Relaxed structures: Fm-3m Pt(111) on I4/mcm Mo5Si3(100)

14 cells of Pt(111) on 2 of Mo5Si3(100), with [1-21] along [001]; the film is strained by +1.5% and −1.1% in the plane and −0.1% along its normal. The learned potential PET-MAD placed the film on the substrate, for up to three pairs of terminations. DFT then relaxed up to 6 Å on each side of the interface, with the rest of the substrate held and the rest of the film rigid, and the same atoms of each slab alone.

The interface (Mo60Pt84Si36), relaxed in r2SCAN+rVV10:
180
Lattice="4.892 0 0 0 19.2671 0 0 0 40.32" pbc="T T F"
Si 2.435 1.567 6.835
Si 0.001 8.067 6.831
Si 2.435 11.201 6.835
Si 0.001 17.701 6.831
Mo 2.451 4.005 7.538
Mo 0.002 5.633 7.538
Mo 2.451 13.638 7.538
Mo 0.002 15.266 7.538
Mo 4.887 0.711 7.935
Mo 2.446 8.925 7.938
Mo 4.887 10.344 7.935
Mo 2.446 18.558 7.938
Si 0.007 3.202 8.31
Si 2.447 6.435 8.313
Si 0.007 12.836 8.31
Si 2.447 16.068 8.313
Mo 2.449 2.172 9.306
Mo 0.001 7.466 9.304
Mo 2.449 11.806 9.306
Mo 0.001 17.1 9.304
Si 1.222 0.003 10.04
Si 3.668 0.001 10.041
Mo 1.223 4.818 10.014
Mo 3.67 4.818 10.013
Si 1.222 9.637 10.04
Si 3.668 9.635 10.041
Mo 1.223 14.451 10.014
Mo 3.67 14.452 10.013
Mo 0.001 2.188 10.746
Mo 2.447 7.449 10.747
Mo 0.001 11.821 10.746
Mo 2.447 17.083 10.747
Si 2.446 3.203 11.644
Si 0 6.433 11.644
Si 2.446 12.836 11.644
Si 0 16.066 11.644
Mo 2.446 0.74 12.168
Mo 0 8.894 12.168
Mo 2.446 10.373 12.168
Mo 0 18.527 12.168
Mo 0 4.077 12.671
Mo 2.446 5.556 12.671
Mo 0 13.711 12.671
Mo 2.446 15.19 12.671
Si 0 1.611 13.216
Si 2.446 8.022 13.216
Si 0 11.245 13.216
Si 2.446 17.656 13.216
Mo 2.446 2.66 14.088
Mo 0 6.974 14.088
Mo 2.446 12.293 14.088
Mo 0 16.607 14.088
Mo 1.223 0 14.828
Mo 3.669 0 14.828
Si 1.223 4.817 14.828
Si 3.669 4.817 14.828
Mo 1.223 9.633 14.828
Mo 3.669 9.633 14.828
Si 1.223 14.45 14.828
Si 3.669 14.45 14.828
Mo 2.449 6.996 15.545
Mo 0.003 12.271 15.545
Mo 4.891 2.651 15.563
Mo 2.445 16.616 15.563
Si 0.005 8.029 16.442
Si 2.451 11.238 16.443
Si 2.444 1.596 16.45
Si 4.89 17.671 16.45
Mo 2.448 4.037 16.961
Mo 0.005 5.589 16.961
Mo 2.451 13.678 16.961
Mo 0.002 15.23 16.961
Mo 2.461 8.926 17.548
Mo 0.015 10.34 17.549
Mo 4.883 0.719 17.565
Mo 2.437 18.548 17.565
Si 0.002 3.264 17.94
Si 2.447 6.392 17.911
Si 0.001 12.875 17.911
Si 2.449 16.002 17.94
Mo 2.447 2.227 18.936
Mo 0.013 7.507 18.931
Mo 2.459 11.759 18.931
Mo 0.002 17.039 18.937
Mo 1.226 4.873 19.629
Mo 3.676 4.887 19.632
Mo 1.23 14.379 19.632
Mo 3.673 14.393 19.629
Si 1.274 0.058 19.748
Si 3.72 19.208 19.748
Si 1.243 9.621 19.861
Si 3.689 9.645 19.861
Mo 2.474 7.451 20.111
Mo 0.029 11.815 20.11
Mo 4.852 2.319 20.186
Mo 2.406 16.948 20.186
Pt 2.458 3.284 21.548
Pt 0.012 15.981 21.548
Pt 2.718 0.687 21.739
Pt 0.272 18.578 21.739
Pt 0.022 7.284 21.777
Pt 2.468 11.98 21.777
Pt 0.004 4.54 22.028
Pt 2.451 14.724 22.028
Pt 2.448 5.877 22.057
Pt 2.616 9.096 22.064
Pt 0.17 10.168 22.064
Pt 0.003 13.389 22.057
Pt 0.198 1.874 22.595
Pt 2.645 17.39 22.595
Pt 1.654 7.574 24.242
Pt 4.099 11.687 24.242
Pt 4.09 6.211 24.288
Pt 1.644 13.05 24.288
Pt 1.645 4.837 24.407
Pt 4.134 8.924 24.353
Pt 1.688 10.337 24.354
Pt 4.091 14.423 24.407
Pt 3.919 0.555 24.457
Pt 1.799 2.154 24.537
Pt 4.141 3.481 24.483
Pt 1.695 15.78 24.482
Pt 4.244 17.105 24.538
Pt 1.473 18.703 24.46
Pt 0.81 6.243 26.629
Pt 3.253 7.586 26.632
Pt 0.831 8.947 26.637
Pt 3.277 10.313 26.637
Pt 0.807 11.674 26.632
Pt 3.256 13.016 26.63
Pt 0.799 0.704 26.711
Pt 3.307 2.084 26.733
Pt 0.859 3.489 26.729
Pt 3.285 4.867 26.666
Pt 0.839 14.393 26.666
Pt 3.305 15.77 26.729
Pt 0.861 17.176 26.733
Pt 3.245 18.556 26.71
Pt 2.459 0.685 28.925
Pt 0.013 2.061 28.925
Pt 2.459 3.437 28.925
Pt 0.013 4.813 28.925
Pt 2.459 6.189 28.925
Pt 0.013 7.566 28.925
Pt 2.459 8.942 28.925
Pt 0.013 10.318 28.925
Pt 2.459 11.694 28.925
Pt 0.013 13.07 28.925
Pt 2.459 14.447 28.925
Pt 0.013 15.823 28.925
Pt 2.459 17.199 28.925
Pt 0.013 18.575 28.925
Pt 4.083 0.684 31.169
Pt 1.637 2.061 31.169
Pt 4.083 3.437 31.169
Pt 1.637 4.813 31.169
Pt 4.083 6.189 31.169
Pt 1.637 7.565 31.169
Pt 4.083 8.942 31.169
Pt 1.637 10.318 31.169
Pt 4.083 11.694 31.169
Pt 1.637 13.07 31.169
Pt 4.083 14.446 31.169
Pt 1.637 15.823 31.169
Pt 4.083 17.199 31.169
Pt 1.637 18.575 31.169
Pt 0.816 0.687 33.453
Pt 3.262 2.063 33.453
Pt 0.816 3.439 33.453
Pt 3.262 4.816 33.453
Pt 0.816 6.192 33.453
Pt 3.262 7.568 33.453
Pt 0.816 8.944 33.453
Pt 3.262 10.32 33.453
Pt 0.816 11.697 33.453
Pt 3.262 13.073 33.453
Pt 0.816 14.449 33.453
Pt 3.262 15.825 33.453
Pt 0.816 17.202 33.453
Pt 3.262 18.578 33.453

The strained slab of Fm-3m Pt(111) alone (Pt84), relaxed in r2SCAN+rVV10:
84
Lattice="4.892 0 0 0 19.2671 0 0 0 25.6" pbc="T T F"
Pt 2.538 0.692 7.181
Pt 0.093 2.069 7.181
Pt 2.538 3.445 7.181
Pt 0.092 4.821 7.181
Pt 2.538 6.197 7.181
Pt 0.092 7.574 7.181
Pt 2.538 8.95 7.181
Pt 0.092 10.326 7.181
Pt 2.538 11.702 7.181
Pt 0.092 13.078 7.181
Pt 2.538 14.455 7.181
Pt 0.093 15.831 7.181
Pt 2.539 17.207 7.181
Pt 0.092 18.583 7.181
Pt 4.144 0.685 9.457
Pt 1.698 2.061 9.457
Pt 4.144 3.437 9.457
Pt 1.698 4.814 9.457
Pt 4.144 6.19 9.457
Pt 1.698 7.566 9.457
Pt 4.144 8.942 9.457
Pt 1.698 10.319 9.457
Pt 4.144 11.695 9.457
Pt 1.698 13.071 9.457
Pt 4.144 14.447 9.457
Pt 1.698 15.824 9.457
Pt 4.144 17.2 9.457
Pt 1.698 18.576 9.456
Pt 0.875 0.68 11.693
Pt 3.321 2.056 11.693
Pt 0.875 3.432 11.693
Pt 3.321 4.808 11.693
Pt 0.875 6.184 11.693
Pt 3.321 7.561 11.693
Pt 0.875 8.937 11.693
Pt 3.321 10.313 11.693
Pt 0.875 11.689 11.693
Pt 3.321 13.066 11.693
Pt 0.875 14.442 11.693
Pt 3.321 15.818 11.693
Pt 0.875 17.194 11.693
Pt 3.321 18.57 11.693
Pt 2.497 0.677 13.922
Pt 0.051 2.053 13.922
Pt 2.497 3.429 13.922
Pt 0.051 4.806 13.922
Pt 2.497 6.182 13.922
Pt 0.051 7.558 13.922
Pt 2.497 8.934 13.922
Pt 0.051 10.31 13.922
Pt 2.497 11.687 13.922
Pt 0.051 13.063 13.922
Pt 2.497 14.439 13.922
Pt 0.051 15.815 13.922
Pt 2.497 17.192 13.922
Pt 0.051 18.568 13.922
Pt 4.121 0.677 16.166
Pt 1.675 2.053 16.166
Pt 4.121 3.429 16.166
Pt 1.675 4.805 16.166
Pt 4.121 6.181 16.166
Pt 1.675 7.558 16.166
Pt 4.121 8.934 16.166
Pt 1.675 10.31 16.166
Pt 4.121 11.686 16.166
Pt 1.675 13.063 16.166
Pt 4.121 14.439 16.166
Pt 1.675 15.815 16.166
Pt 4.121 17.191 16.166
Pt 1.675 18.567 16.166
Pt 0.854 0.679 18.45
Pt 3.3 2.056 18.45
Pt 0.854 3.432 18.45
Pt 3.3 4.808 18.45
Pt 0.854 6.184 18.45
Pt 3.3 7.56 18.45
Pt 0.854 8.937 18.45
Pt 3.3 10.313 18.45
Pt 0.854 11.689 18.45
Pt 3.3 13.065 18.45
Pt 0.854 14.441 18.45
Pt 3.3 15.818 18.45
Pt 0.854 17.194 18.45
Pt 3.3 18.57 18.45

The interface (Mo60Pt84Si36), relaxed in r2SCAN+rVV10:
180
Lattice="4.892 0 0 0 19.2671 0 0 0 40.32" pbc="T T F"
Mo 2.463 2.57 7.026
Mo 0.019 7.062 7.028
Mo 2.463 12.204 7.026
Mo 0.019 16.695 7.028
Si 1.227 4.809 7.299
Si 3.674 4.82 7.3
Si 1.227 14.443 7.299
Si 3.674 14.454 7.3
Mo 1.225 0.005 7.654
Mo 1.225 9.638 7.654
Mo 3.669 9.629 7.651
Mo 3.669 19.262 7.651
Mo 0.005 2.651 8.185
Mo 2.446 6.98 8.185
Mo 0.005 12.284 8.185
Mo 2.446 16.613 8.185
Si 2.449 1.615 9.219
Si 4.89 8.021 9.218
Si 2.449 11.248 9.219
Si 4.89 17.655 9.218
Mo 2.451 4.139 9.583
Mo 0.004 5.494 9.581
Mo 2.451 13.773 9.583
Mo 0.004 15.128 9.581
Mo 0.002 0.751 10.184
Mo 2.445 8.885 10.185
Mo 0.002 10.385 10.184
Mo 2.445 18.519 10.185
Si 0.003 3.202 10.673
Si 2.447 6.433 10.672
Si 0.003 12.836 10.673
Si 2.447 16.066 10.672
Mo 2.447 2.168 11.604
Mo 0 7.466 11.605
Mo 2.447 11.801 11.604
Mo 0 17.1 11.605
Si 1.223 0 12.311
Si 3.669 0 12.311
Mo 1.223 4.817 12.311
Mo 3.669 4.817 12.311
Si 1.223 9.633 12.311
Si 3.669 9.633 12.311
Mo 1.223 14.45 12.311
Mo 3.669 14.45 12.311
Mo 0 2.157 13.05
Mo 2.446 7.477 13.05
Mo 0 11.79 13.05
Mo 2.446 17.11 13.05
Si 2.446 3.205 13.922
Si 0 6.428 13.922
Si 2.446 12.839 13.922
Si 0 16.061 13.922
Mo 2.446 0.74 14.468
Mo 0 8.894 14.468
Mo 2.446 10.373 14.468
Mo 0 18.527 14.468
Mo 0 4.077 14.97
Mo 2.446 5.556 14.97
Mo 0 13.711 14.97
Mo 2.446 15.19 14.97
Si 0.008 1.627 15.506
Si 2.437 8.008 15.509
Si 4.883 11.259 15.51
Si 2.454 17.64 15.506
Mo 2.457 2.664 16.387
Mo 4.878 6.97 16.391
Mo 2.432 12.296 16.391
Mo 0.011 16.602 16.387
Mo 1.253 0 17.088
Mo 3.699 -0.002 17.088
Si 1.221 4.816 17.131
Si 3.667 4.816 17.142
Mo 1.194 9.633 17.094
Mo 3.64 9.633 17.095
Si 1.221 14.45 17.142
Si 3.667 14.449 17.131
Mo 0.026 2.645 17.88
Mo 2.416 6.986 17.884
Mo 4.862 12.279 17.884
Mo 2.472 16.621 17.879
Si 2.51 1.614 18.757
Si 4.832 8.016 18.766
Si 2.386 11.249 18.766
Si 0.064 17.651 18.757
Mo 2.456 4.02 19.255
Mo 4.869 5.602 19.258
Mo 2.422 13.663 19.258
Mo 0.008 15.244 19.256
Mo 0.129 0.685 19.697
Mo 2.331 8.937 19.71
Mo 4.777 10.327 19.71
Mo 2.575 18.579 19.697
Si 0.071 3.263 20.265
Si 2.36 6.345 20.267
Si 4.804 12.918 20.267
Si 2.515 16.001 20.264
Pt 1.207 4.8 21.768
Pt 3.652 14.46 21.767
Pt 3.537 0.698 21.904
Pt 3.842 8.944 21.909
Pt 1.396 10.315 21.909
Pt 3.541 17.284 21.95
Pt 1.091 18.562 21.903
Pt 1.095 1.976 21.951
Pt 3.461 3.414 21.978
Pt 3.885 6.232 21.967
Pt 1.39 7.641 21.97
Pt 3.836 11.619 21.971
Pt 1.438 13.027 21.967
Pt 1.015 15.845 21.978
Pt 0.404 3.463 24.227
Pt 2.85 15.794 24.226
Pt 0.364 0.687 24.286
Pt 2.815 2.055 24.257
Pt 2.881 4.831 24.254
Pt 0.51 6.186 24.252
Pt 2.971 7.571 24.277
Pt 0.509 8.94 24.268
Pt 2.955 10.316 24.268
Pt 0.525 11.686 24.278
Pt 2.956 13.071 24.253
Pt 0.435 14.425 24.254
Pt 0.369 17.201 24.257
Pt 2.81 18.569 24.286
Pt 2.05 0.685 26.53
Pt 4.488 2.075 26.519
Pt 2.043 3.443 26.512
Pt 4.509 4.818 26.519
Pt 2.083 6.19 26.534
Pt 4.54 7.562 26.52
Pt 2.093 8.94 26.536
Pt 4.539 10.315 26.536
Pt 2.094 11.693 26.52
Pt 4.528 13.065 26.535
Pt 2.063 14.437 26.519
Pt 4.488 15.812 26.512
Pt 2.042 17.179 26.519
Pt 4.496 18.57 26.53
Pt 3.695 0.682 28.764
Pt 1.249 2.058 28.764
Pt 3.695 3.434 28.764
Pt 1.249 4.811 28.764
Pt 3.695 6.187 28.764
Pt 1.249 7.563 28.764
Pt 3.695 8.939 28.764
Pt 1.249 10.315 28.764
Pt 3.695 11.692 28.764
Pt 1.249 13.068 28.764
Pt 3.695 14.444 28.764
Pt 1.249 15.82 28.764
Pt 3.695 17.197 28.764
Pt 1.249 18.573 28.764
Pt 0.427 0.682 31.009
Pt 2.873 2.058 31.009
Pt 0.427 3.434 31.009
Pt 2.873 4.81 31.009
Pt 0.427 6.186 31.009
Pt 2.873 7.563 31.009
Pt 0.427 8.939 31.009
Pt 2.873 10.315 31.009
Pt 0.427 11.691 31.009
Pt 2.873 13.068 31.009
Pt 0.427 14.444 31.009
Pt 2.873 15.82 31.009
Pt 0.427 17.196 31.009
Pt 2.873 18.572 31.009
Pt 2.052 0.684 33.293
Pt 4.498 2.061 33.293
Pt 2.052 3.437 33.293
Pt 4.498 4.813 33.293
Pt 2.052 6.189 33.293
Pt 4.498 7.565 33.293
Pt 2.052 8.942 33.293
Pt 4.498 10.318 33.293
Pt 2.052 11.694 33.293
Pt 4.498 13.07 33.293
Pt 2.052 14.447 33.293
Pt 4.498 15.823 33.293
Pt 2.052 17.199 33.293
Pt 4.498 18.575 33.293

The interface (Mo60Pt84Si36), relaxed in r2SCAN+rVV10:
180
Lattice="4.892 0 0 0 19.2671 0 0 0 40.32" pbc="T T F"
Mo 2.446 4.135 6.576
Mo 0 5.502 6.577
Mo 2.446 13.768 6.576
Mo 0 15.135 6.577
Si 0.005 3.092 7.21
Si 2.452 6.548 7.207
Si 0.005 12.725 7.21
Si 2.452 16.182 7.207
Mo 2.449 2.23 8.224
Mo 0.004 7.41 8.223
Mo 2.449 11.864 8.224
Mo 0.004 17.043 8.223
Si 1.222 0.003 8.68
Si 3.667 0.002 8.684
Si 1.222 9.637 8.68
Si 3.667 9.636 8.684
Mo 1.224 4.82 8.929
Mo 3.67 4.819 8.929
Mo 1.224 14.454 8.929
Mo 3.67 14.453 8.929
Mo 4.891 2.15 9.6
Mo 2.447 7.492 9.598
Mo 4.891 11.783 9.6
Mo 2.447 17.126 9.598
Si 2.447 3.187 10.548
Si 0.002 6.451 10.549
Si 2.447 12.82 10.548
Si 0.002 16.084 10.549
Mo 2.444 0.682 10.993
Mo 0.003 8.952 10.991
Mo 2.444 10.316 10.993
Mo 0.003 18.585 10.991
Mo 0 4.063 11.556
Mo 2.448 5.572 11.556
Mo 0 13.696 11.556
Mo 2.448 15.206 11.556
Si 0 1.611 12.084
Si 2.446 8.022 12.084
Si 0 11.245 12.084
Si 2.446 17.656 12.084
Mo 2.446 2.66 12.956
Mo 0 6.974 12.956
Mo 2.446 12.293 12.956
Mo 0 16.607 12.956
Mo 1.223 0 13.696
Mo 3.669 0 13.696
Si 1.223 4.817 13.696
Si 3.669 4.817 13.696
Mo 1.223 9.633 13.696
Mo 3.669 9.633 13.696
Si 1.223 14.45 13.696
Si 3.669 14.45 13.696
Mo 0 2.66 14.435
Mo 2.446 6.974 14.435
Mo 0 12.293 14.435
Mo 2.446 16.607 14.435
Si 2.453 1.617 15.312
Si 4.888 7.999 15.305
Si 2.442 11.269 15.306
Si 0.007 17.65 15.312
Mo 0.012 5.533 15.841
Mo 2.458 13.734 15.842
Mo 2.455 4.083 15.854
Mo 0.009 15.183 15.855
Mo 2.439 8.892 16.304
Mo 4.885 10.374 16.304
Mo 0.021 0.729 16.367
Mo 2.467 18.538 16.367
Si 0.018 3.195 16.903
Si 2.456 6.417 16.882
Si 0.008 12.848 16.885
Si 2.464 16.071 16.904
Mo 2.483 2.147 17.773
Mo 4.882 7.448 17.766
Mo 2.434 11.818 17.77
Mo 0.037 17.12 17.773
Si 1.162 9.604 18.407
Si 3.606 9.665 18.403
Si 1.242 0.004 18.546
Mo 1.24 4.823 18.525
Mo 3.711 4.825 18.518
Mo 1.264 14.441 18.52
Mo 3.686 14.443 18.527
Si 3.687 19.263 18.546
Mo 2.441 7.443 19.204
Mo 4.885 11.821 19.216
Mo 0.023 2.182 19.281
Mo 2.47 17.085 19.28
Si 2.437 3.151 20.093
Si 4.882 16.114 20.093
Si 0.111 6.524 20.25
Si 2.558 12.745 20.25
Pt 4.666 8.935 20.371
Pt 2.225 10.333 20.381
Pt 2.448 0.808 20.51
Pt 0.004 18.46 20.509
Mo 2.638 5.636 20.983
Mo 0.192 13.628 20.99
Mo 0 3.992 21.071
Mo 2.442 15.28 21.07
Pt 1.819 8.049 21.92
Pt 4.293 11.195 21.933
Pt 0.03 1.585 22.012
Pt 2.493 17.688 22.017
Pt 2.684 3.221 22.397
Pt 0.247 16.067 22.396
Pt 4.192 7.281 22.469
Pt 1.772 11.998 22.47
Pt 1.037 5.367 22.895
Pt 3.487 13.928 22.894
Pt 4.828 3.338 24.355
Pt 2.382 15.958 24.376
Pt 4.791 0.646 24.491
Pt 4.803 9.031 24.473
Pt 2.356 10.289 24.502
Pt 2.343 18.653 24.488
Pt 2.32 7.609 24.592
Pt 4.764 11.712 24.595
Pt 2.327 2.002 24.666
Pt 4.771 17.299 24.66
Pt 2.541 4.734 24.848
Pt 4.714 6.337 24.909
Pt 2.262 12.983 24.91
Pt 0.083 14.574 24.852
Pt 1.544 0.677 26.917
Pt 3.998 2.07 26.876
Pt 1.479 8.962 26.884
Pt 3.93 10.34 26.885
Pt 1.547 17.238 26.877
Pt 3.988 18.63 26.916
Pt 1.516 3.411 26.958
Pt 4.049 4.782 26.995
Pt 1.574 6.208 26.963
Pt 3.933 7.647 27.015
Pt 1.489 11.659 27.016
Pt 4.017 13.096 26.967
Pt 1.598 14.526 26.998
Pt 3.958 15.898 26.961
Pt 3.162 0.708 29.199
Pt 0.716 2.084 29.199
Pt 3.162 3.46 29.199
Pt 0.716 4.836 29.199
Pt 3.162 6.213 29.199
Pt 0.716 7.589 29.199
Pt 3.162 8.965 29.199
Pt 0.716 10.341 29.199
Pt 3.162 11.717 29.199
Pt 0.716 13.094 29.199
Pt 3.162 14.47 29.199
Pt 0.716 15.846 29.199
Pt 3.162 17.222 29.199
Pt 0.716 18.599 29.199
Pt 4.786 0.707 31.443
Pt 2.34 2.084 31.443
Pt 4.786 3.46 31.443
Pt 2.34 4.836 31.443
Pt 4.786 6.212 31.443
Pt 2.34 7.588 31.443
Pt 4.786 8.965 31.443
Pt 2.34 10.341 31.443
Pt 4.786 11.717 31.443
Pt 2.34 13.093 31.443
Pt 4.786 14.47 31.443
Pt 2.34 15.846 31.443
Pt 4.786 17.222 31.443
Pt 2.34 18.598 31.443
Pt 1.519 0.71 33.727
Pt 3.965 2.086 33.727
Pt 1.519 3.463 33.727
Pt 3.965 4.839 33.727
Pt 1.519 6.215 33.727
Pt 3.965 7.591 33.727
Pt 1.519 8.967 33.727
Pt 3.965 10.344 33.727
Pt 1.519 11.72 33.727
Pt 3.965 13.096 33.727
Pt 1.519 14.472 33.727
Pt 3.965 15.848 33.727
Pt 1.519 17.225 33.727
Pt 3.965 18.601 33.727
